Relaxed structures from a DFT study of C on As's site at the As core of the perfect 60° dislocation in GaAs (F-43m)

They can include metastable forms and reference structures, such as a clean host or a free molecule. Learned potentials proposed many of the starting structures, and made any amorphous part.

Carriers that the clean core traps (288 As and 288 Ga atoms, charge +2), relaxed in r2SCAN:
576
Lattice="18.9511 -19.7375 -0.8986 22.6495 19.7375 0.508 0 0 16.0337" pbc="T T T"
As 24.824 -0.434 -0.227
As 23.015 -3.707 0.008
Ga 18.337 -2.876 -0.011
Ga 25.325 -2.871 0.013
Ga 23.185 -6.172 0.138
As 16.095 -3.75 0.079
As 20.642 -16.86 0.211
Ga 23.023 -16.024 0.206
As 23.19 -13.557 0.236
As 25.609 -10.274 0.229
Ga 20.932 -9.452 0.221
As 20.876 -6.99 0.159
As 27.96 -6.922 0.205
Ga 16.271 -6.191 0.219
As 30.338 -3.438 0.189
Ga 16.12 -16.037 0.267
As 16.277 -13.582 0.33
Ga 25.555 -12.765 0.25
Ga 18.581 -12.741 0.266
As 18.626 -10.284 0.267
Ga 27.956 -9.441 0.269
Ga 30.302 -5.995 0.272
Ga 14.072 -9.48 0.386
As 14.013 -7.057 0.388
Ga 11.645 -3.012 0.408
As 11.137 -0.64 0.378
As 11.787 -10.288 0.515
Ga 32.876 -2.742 0.495
Ga 9.476 -6.365 0.621
As 7.163 -7.048 0.728
As 9.471 -3.983 0.749
As 40.424 -0.436 0.666
As 33.501 -0.32 0.741
Ga 35.909 0.442 0.695
As 36.459 2.866 0.84
Ga 5.171 -2.852 0.88
Ga 1.193 0.442 1.048
Ga 32.141 3.969 1.011
Ga 34.446 7.044 0.963
As 5.705 -0.437 1.074
Ga 8.129 0.336 1.067
As 8.82 2.746 1.137
As 32.133 6.357 1.067
As 29.905 3.109 1.152
As 11.315 6.003 1.25
Ga 27.565 7.075 1.246
Ga 29.816 10.282 1.167
Ga 11.355 3.453 1.264
Ga 13.651 6.923 1.327
As 13.657 9.444 1.275
As 27.524 9.496 1.261
Ga 16.001 10.269 1.349
Ga 25.332 13.59 1.342
Ga 25.451 3.741 1.419
As 18.405 6.151 1.409
As 25.315 6.187 1.358
Ga 20.711 6.981 1.406
As 20.669 9.443 1.378
Ga 22.973 10.28 1.353
As 23.029 12.739 1.382
As 16.064 12.758 1.355
Ga 18.423 13.555 1.397
As 25.506 16.043 1.424
As 14.445 -0.537 1.543
As 16.252 2.835 1.463
As 23.213 2.858 1.51
Ga 18.556 3.686 1.494
As 18.622 16.021 1.46
Ga 20.994 16.863 1.466
Ga 16.677 0.389 1.667
Ga 23.625 0.419 1.735
As 21.364 -0.439 1.75
As 28.274 -0.361 1.775
As 19.517 -3.713 2.017
Ga 21.798 -2.881 1.981
As 26.605 -3.658 2.061
Ga 14.931 -2.92 2.064
Ga 28.951 -2.774 2.121
Ga 30.27 0.899 2.068
Ga 19.534 -16.023 2.221
Ga 22.041 -12.733 2.24
As 22.095 -10.267 2.228
Ga 24.427 -9.453 2.223
As 17.422 -7.01 2.225
As 24.391 -6.977 2.158
Ga 19.703 -6.17 2.154
Ga 26.72 -6.139 2.184
As 17.197 -16.884 2.261
As 19.711 -13.564 2.264
Ga 15.183 -12.729 2.346
As 29.119 -10.319 2.293
Ga 17.487 -9.459 2.275
As 31.477 -6.889 2.307
As 15.202 -10.294 2.376
Ga 12.873 -6.263 2.409
As 12.746 -3.85 2.394
Ga 10.641 -9.52 2.541
Ga 33.854 -6.125 2.454
As 34.015 -3.639 2.506
As 10.615 -7.121 2.6
Ga 36.449 -2.865 2.569
As 36.968 -0.432 2.689
Ga 39.347 0.419 2.678
Ga 6.075 -6.205 2.755
Ga 8.462 -3.087 2.793
Ga 32.571 0.728 2.789
As 6.161 -3.774 2.861
Ga 35.462 3.789 2.862
As 35.541 6.212 2.948
As 2.268 -0.413 3.048
As 33.172 3.084 2.985
As 9.046 -0.722 3.093
Ga 4.645 0.439 3.076
As 5.202 2.865 3.107
Ga 7.651 3.623 3.136
Ga 30.999 7.116 3.093
Ga 28.766 3.903 3.173
As 7.76 6.113 3.161
As 28.719 6.311 3.233
Ga 10.14 6.89 3.233
As 30.966 9.517 3.15
As 12.667 2.708 3.308
Ga 12.488 10.317 3.258
Ga 26.394 10.306 3.281
As 26.427 12.742 3.331
Ga 13.148 0.242 3.426
As 26.601 2.912 3.43
Ga 14.988 3.638 3.424
As 14.878 6.123 3.355
As 21.883 6.158 3.416
Ga 17.206 6.965 3.399
Ga 24.162 7.005 3.365
As 17.179 9.443 3.362
As 24.113 9.456 3.35
Ga 19.508 10.262 3.381
As 19.572 12.729 3.399
Ga 21.9 13.564 3.394
Ga 24.432 16.891 3.441
As 19.767 2.857 3.524
Ga 22.043 3.702 3.498
As 22.098 16.024 3.462
As 17.898 -0.442 3.718
Ga 20.163 0.41 3.714
Ga 27.047 0.494 3.728
As 24.824 -0.434 3.781
As 23.015 -3.707 4.016
Ga 18.337 -2.876 3.998
Ga 25.325 -2.871 4.021
Ga 23.185 -6.172 4.146
As 16.095 -3.75 4.088
As 20.642 -16.86 4.22
Ga 23.023 -16.024 4.214
As 23.19 -13.557 4.245
As 25.609 -10.274 4.238
Ga 20.932 -9.452 4.229
As 20.876 -6.99 4.167
As 27.96 -6.922 4.213
Ga 16.271 -6.191 4.228
As 30.338 -3.438 4.197
Ga 16.12 -16.037 4.275
As 16.277 -13.582 4.338
Ga 25.555 -12.765 4.259
Ga 18.581 -12.741 4.274
As 18.626 -10.284 4.276
Ga 27.956 -9.441 4.278
Ga 30.302 -5.995 4.28
Ga 14.072 -9.48 4.394
As 14.013 -7.057 4.397
Ga 11.645 -3.012 4.416
As 11.137 -0.639 4.386
As 11.787 -10.288 4.524
Ga 32.875 -2.742 4.503
Ga 9.476 -6.365 4.63
As 7.163 -7.048 4.736
As 40.424 -0.436 4.674
As 33.5 -0.32 4.749
Ga 35.909 0.442 4.703
As 9.471 -3.983 4.758
As 36.459 2.866 4.849
Ga 5.172 -2.853 4.888
Ga 32.141 3.969 5.019
Ga 34.446 7.044 4.972
As 5.706 -0.437 5.082
Ga 8.13 0.336 5.075
Ga 1.194 0.442 5.057
As 8.82 2.746 5.146
As 32.133 6.357 5.075
As 29.905 3.109 5.16
Ga 29.816 10.282 5.175
Ga 11.356 3.453 5.273
As 11.315 6.003 5.258
Ga 13.651 6.923 5.335
Ga 27.565 7.075 5.254
As 13.657 9.444 5.283
As 27.524 9.496 5.27
Ga 25.451 3.741 5.428
As 18.405 6.151 5.417
As 25.315 6.187 5.366
Ga 20.711 6.981 5.414
As 20.669 9.443 5.386
Ga 16.001 10.269 5.357
Ga 22.973 10.28 5.361
As 23.029 12.739 5.39
As 16.064 12.758 5.363
Ga 18.423 13.555 5.405
Ga 25.332 13.59 5.35
As 25.506 16.043 5.432
As 16.252 2.836 5.471
As 23.213 2.858 5.518
Ga 18.556 3.686 5.503
As 18.622 16.021 5.468
Ga 20.994 16.863 5.475
As 14.445 -0.537 5.551
Ga 16.677 0.389 5.676
Ga 23.625 0.419 5.743
As 21.364 -0.439 5.759
As 28.274 -0.361 5.783
As 19.517 -3.713 6.025
Ga 21.798 -2.881 5.99
As 26.605 -3.658 6.07
Ga 14.931 -2.92 6.072
Ga 28.951 -2.774 6.129
Ga 30.27 0.899 6.077
Ga 19.533 -16.023 6.23
Ga 22.041 -12.733 6.248
As 22.095 -10.267 6.236
Ga 24.427 -9.453 6.231
As 17.422 -7.01 6.233
As 24.391 -6.977 6.167
Ga 19.703 -6.17 6.163
Ga 26.72 -6.139 6.193
As 17.197 -16.884 6.269
As 19.711 -13.564 6.273
As 29.119 -10.319 6.301
Ga 17.487 -9.459 6.284
As 31.477 -6.889 6.315
Ga 15.183 -12.729 6.355
As 15.202 -10.294 6.385
Ga 12.873 -6.262 6.417
As 12.746 -3.85 6.402
Ga 10.641 -9.519 6.549
Ga 33.854 -6.125 6.462
As 34.014 -3.639 6.515
As 10.615 -7.121 6.608
Ga 36.449 -2.865 6.578
As 36.967 -0.432 6.697
Ga 39.347 0.419 6.686
Ga 6.075 -6.205 6.763
Ga 8.462 -3.087 6.802
Ga 32.571 0.728 6.797
As 6.161 -3.775 6.869
Ga 35.462 3.789 6.87
As 33.172 3.084 6.994
As 35.541 6.212 6.956
As 9.046 -0.722 7.102
As 2.269 -0.413 7.056
Ga 4.646 0.439 7.085
As 5.202 2.865 7.116
Ga 7.651 3.623 7.144
Ga 30.999 7.116 7.101
Ga 28.766 3.904 7.181
As 7.76 6.113 7.169
As 28.719 6.311 7.242
Ga 10.14 6.89 7.241
As 30.966 9.517 7.158
As 12.667 2.708 7.316
Ga 12.488 10.317 7.266
Ga 26.394 10.306 7.289
As 26.427 12.742 7.339
Ga 13.148 0.242 7.434
As 26.601 2.912 7.438
Ga 14.988 3.638 7.432
As 14.878 6.123 7.363
As 21.883 6.158 7.424
Ga 17.206 6.965 7.407
Ga 24.162 7.005 7.374
As 17.18 9.443 7.371
As 24.113 9.456 7.358
Ga 19.508 10.262 7.389
As 19.572 12.729 7.407
Ga 21.9 13.564 7.403
Ga 24.433 16.891 7.45
As 19.767 2.857 7.533
Ga 22.043 3.702 7.506
As 22.099 16.024 7.471
As 17.898 -0.442 7.727
Ga 20.163 0.41 7.723
Ga 27.047 0.494 7.736
As 24.824 -0.434 7.79
As 23.015 -3.707 8.025
Ga 18.337 -2.876 8.006
Ga 25.325 -2.871 8.029
As 16.095 -3.749 8.096
As 20.642 -16.86 8.228
Ga 23.023 -16.024 8.223
As 25.609 -10.274 8.246
Ga 20.932 -9.452 8.238
As 20.876 -6.99 8.176
As 27.96 -6.922 8.222
Ga 16.271 -6.191 8.236
Ga 23.185 -6.172 8.155
As 30.338 -3.438 8.206
Ga 16.12 -16.037 8.284
As 16.277 -13.582 8.346
As 23.19 -13.557 8.253
Ga 25.555 -12.765 8.267
Ga 18.581 -12.741 8.283
As 18.626 -10.284 8.284
Ga 27.956 -9.441 8.286
Ga 30.302 -5.995 8.288
Ga 14.072 -9.48 8.403
As 14.013 -7.057 8.405
Ga 11.645 -3.011 8.425
As 11.137 -0.639 8.396
As 11.787 -10.288 8.532
Ga 32.875 -2.742 8.512
Ga 9.476 -6.365 8.638
As 7.163 -7.048 8.745
As 40.424 -0.435 8.682
Ga 35.909 0.442 8.712
As 9.471 -3.983 8.766
As 33.501 -0.32 8.758
Ga 5.172 -2.853 8.896
As 36.459 2.866 8.857
Ga 32.141 3.969 9.028
Ga 34.446 7.044 8.98
As 5.707 -0.437 9.091
Ga 8.13 0.336 9.084
Ga 1.194 0.442 9.065
As 32.133 6.357 9.084
As 8.82 2.746 9.154
As 29.905 3.109 9.168
Ga 29.816 10.282 9.184
Ga 11.356 3.453 9.281
As 11.315 6.003 9.267
Ga 13.651 6.923 9.343
Ga 27.565 7.075 9.262
As 13.657 9.444 9.292
As 27.524 9.496 9.278
Ga 25.451 3.741 9.436
As 18.405 6.151 9.426
As 25.315 6.187 9.375
Ga 20.711 6.981 9.423
As 20.669 9.443 9.394
Ga 16.001 10.269 9.366
Ga 22.973 10.28 9.369
As 23.029 12.739 9.399
As 16.064 12.758 9.372
Ga 18.423 13.555 9.414
Ga 25.332 13.59 9.358
As 25.506 16.043 9.441
As 16.252 2.836 9.48
As 23.213 2.859 9.527
Ga 18.556 3.686 9.511
As 18.622 16.021 9.477
Ga 20.994 16.863 9.483
As 14.445 -0.537 9.559
Ga 16.677 0.389 9.684
As 21.364 -0.439 9.767
As 28.274 -0.361 9.792
Ga 23.625 0.419 9.751
As 19.517 -3.713 10.034
Ga 21.798 -2.881 9.998
As 26.605 -3.658 10.078
Ga 14.931 -2.92 10.081
Ga 28.951 -2.774 10.138
Ga 30.27 0.899 10.085
Ga 19.534 -16.023 10.238
As 22.095 -10.267 10.245
Ga 24.427 -9.453 10.24
As 17.422 -7.01 10.242
As 24.391 -6.977 10.175
Ga 19.703 -6.17 10.171
Ga 26.72 -6.139 10.201
As 17.197 -16.884 10.277
As 19.711 -13.564 10.281
Ga 22.041 -12.733 10.257
As 29.119 -10.319 10.31
Ga 17.487 -9.459 10.292
As 31.477 -6.889 10.324
Ga 15.183 -12.729 10.363
As 15.202 -10.294 10.393
Ga 12.873 -6.262 10.425
As 12.746 -3.85 10.411
Ga 33.854 -6.125 10.471
As 34.015 -3.639 10.523
Ga 10.641 -9.519 10.558
As 10.615 -7.121 10.616
Ga 36.449 -2.865 10.586
As 36.968 -0.432 10.706
Ga 39.347 0.419 10.694
Ga 6.075 -6.205 10.772
Ga 8.462 -3.087 10.81
Ga 32.571 0.728 10.806
As 6.161 -3.774 10.878
Ga 35.462 3.789 10.879
As 33.172 3.084 11.002
As 35.541 6.212 10.965
As 9.046 -0.721 11.111
As 2.268 -0.413 11.065
Ga 4.646 0.439 11.093
As 5.202 2.865 11.124
Ga 30.999 7.116 11.11
Ga 7.651 3.623 11.152
Ga 28.766 3.904 11.19
As 7.76 6.113 11.178
Ga 10.14 6.89 11.25
As 30.966 9.517 11.167
As 12.667 2.708 11.325
As 28.719 6.311 11.25
Ga 12.488 10.317 11.275
Ga 26.394 10.306 11.298
As 26.427 12.742 11.347
Ga 13.149 0.242 11.443
As 26.601 2.912 11.447
Ga 14.988 3.638 11.441
As 14.878 6.123 11.371
As 21.883 6.158 11.432
Ga 17.205 6.965 11.416
Ga 24.162 7.005 11.382
As 17.179 9.443 11.379
As 24.113 9.456 11.367
Ga 19.508 10.262 11.398
As 19.572 12.729 11.416
Ga 21.9 13.564 11.411
As 19.767 2.857 11.541
Ga 22.043 3.702 11.515
As 22.099 16.024 11.479
Ga 24.432 16.891 11.458
As 17.898 -0.442 11.735
Ga 20.163 0.41 11.731
Ga 27.047 0.494 11.745
As 24.824 -0.434 11.798
As 23.015 -3.707 12.033
Ga 18.337 -2.876 12.015
Ga 25.325 -2.871 12.038
As 16.095 -3.75 12.104
As 20.642 -16.86 12.236
Ga 23.023 -16.024 12.231
Ga 20.932 -9.452 12.246
As 20.876 -6.99 12.184
As 27.96 -6.922 12.23
Ga 16.271 -6.191 12.245
Ga 23.185 -6.172 12.163
As 30.338 -3.438 12.214
Ga 16.12 -16.037 12.292
As 23.19 -13.557 12.261
Ga 25.555 -12.765 12.276
Ga 18.581 -12.741 12.291
As 18.626 -10.284 12.292
As 25.609 -10.274 12.254
Ga 27.956 -9.441 12.295
Ga 30.302 -5.995 12.297
As 16.277 -13.582 12.355
Ga 14.072 -9.48 12.411
As 14.013 -7.057 12.413
Ga 11.645 -3.012 12.434
As 11.137 -0.64 12.404
As 11.787 -10.288 12.54
Ga 32.875 -2.742 12.52
Ga 9.476 -6.365 12.646
As 40.424 -0.436 12.691
Ga 35.909 0.442 12.72
As 7.163 -7.048 12.753
As 9.471 -3.983 12.775
As 33.5 -0.32 12.766
Ga 5.171 -2.852 12.905
As 36.458 2.866 12.866
Ga 32.141 3.969 13.036
Ga 34.446 7.044 12.989
As 5.706 -0.437 13.1
Ga 8.13 0.336 13.092
Ga 1.194 0.442 13.073
As 32.133 6.357 13.092
As 8.82 2.746 13.162
As 29.905 3.109 13.177
Ga 29.816 10.282 13.192
Ga 11.355 3.453 13.29
As 11.315 6.002 13.275
Ga 27.565 7.075 13.271
As 13.657 9.444 13.3
As 27.523 9.496 13.287
Ga 25.451 3.741 13.445
As 18.405 6.151 13.434
As 25.315 6.187 13.383
Ga 13.651 6.923 13.352
Ga 20.711 6.981 13.431
As 20.669 9.443 13.403
Ga 16.001 10.269 13.374
Ga 22.973 10.28 13.378
As 23.029 12.739 13.407
As 16.064 12.758 13.38
Ga 18.423 13.555 13.422
Ga 25.332 13.59 13.367
As 25.506 16.043 13.449
As 16.252 2.836 13.488
As 23.213 2.858 13.535
Ga 18.556 3.686 13.52
As 18.622 16.021 13.485
Ga 20.994 16.863 13.492
As 14.445 -0.537 13.568
Ga 16.678 0.389 13.693
As 21.364 -0.439 13.775
As 28.274 -0.36 13.8
Ga 23.625 0.419 13.76
As 19.517 -3.713 14.042
Ga 21.798 -2.881 14.007
As 26.605 -3.658 14.087
Ga 14.931 -2.92 14.089
Ga 28.951 -2.774 14.146
Ga 30.27 0.899 14.094
Ga 19.533 -16.023 14.247
Ga 24.427 -9.453 14.248
As 24.391 -6.977 14.184
Ga 19.703 -6.17 14.18
Ga 26.72 -6.139 14.21
As 17.197 -16.884 14.286
As 19.711 -13.564 14.289
Ga 22.041 -12.733 14.265
As 22.095 -10.267 14.253
As 29.119 -10.319 14.318
Ga 17.487 -9.459 14.301
As 17.422 -7.011 14.25
As 31.477 -6.889 14.332
Ga 15.183 -12.729 14.371
As 15.202 -10.294 14.402
Ga 12.873 -6.263 14.434
As 12.746 -3.851 14.419
Ga 33.854 -6.125 14.479
As 34.015 -3.639 14.532
Ga 10.641 -9.519 14.566
As 10.615 -7.121 14.625
Ga 36.449 -2.865 14.595
As 36.968 -0.432 14.714
Ga 39.347 0.419 14.703
Ga 6.075 -6.205 14.78
Ga 8.462 -3.087 14.819
Ga 32.571 0.728 14.814
As 6.161 -3.774 14.886
Ga 35.462 3.789 14.887
As 33.172 3.084 15.01
As 35.541 6.212 14.973
As 9.046 -0.721 15.119
As 2.268 -0.413 15.073
Ga 4.645 0.439 15.101
As 5.202 2.865 15.133
Ga 30.999 7.116 15.118
Ga 7.651 3.623 15.161
Ga 28.766 3.904 15.198
As 7.76 6.113 15.186
As 30.966 9.517 15.175
As 12.667 2.708 15.333
As 28.719 6.311 15.259
Ga 10.14 6.89 15.258
Ga 12.488 10.317 15.283
Ga 26.394 10.306 15.306
Ga 14.988 3.638 15.449
As 14.878 6.123 15.38
As 21.883 6.158 15.441
Ga 17.206 6.965 15.424
Ga 24.162 7.005 15.39
As 17.18 9.443 15.388
As 24.113 9.456 15.375
Ga 19.508 10.262 15.406
As 19.572 12.729 15.424
As 26.427 12.742 15.356
Ga 21.9 13.564 15.42
Ga 13.149 0.242 15.451
As 19.767 2.857 15.549
As 26.601 2.912 15.455
Ga 22.043 3.702 15.523
As 22.099 16.024 15.488
Ga 24.432 16.891 15.466
As 17.898 -0.442 15.744
Ga 20.163 0.41 15.739
Ga 27.047 0.494 15.753
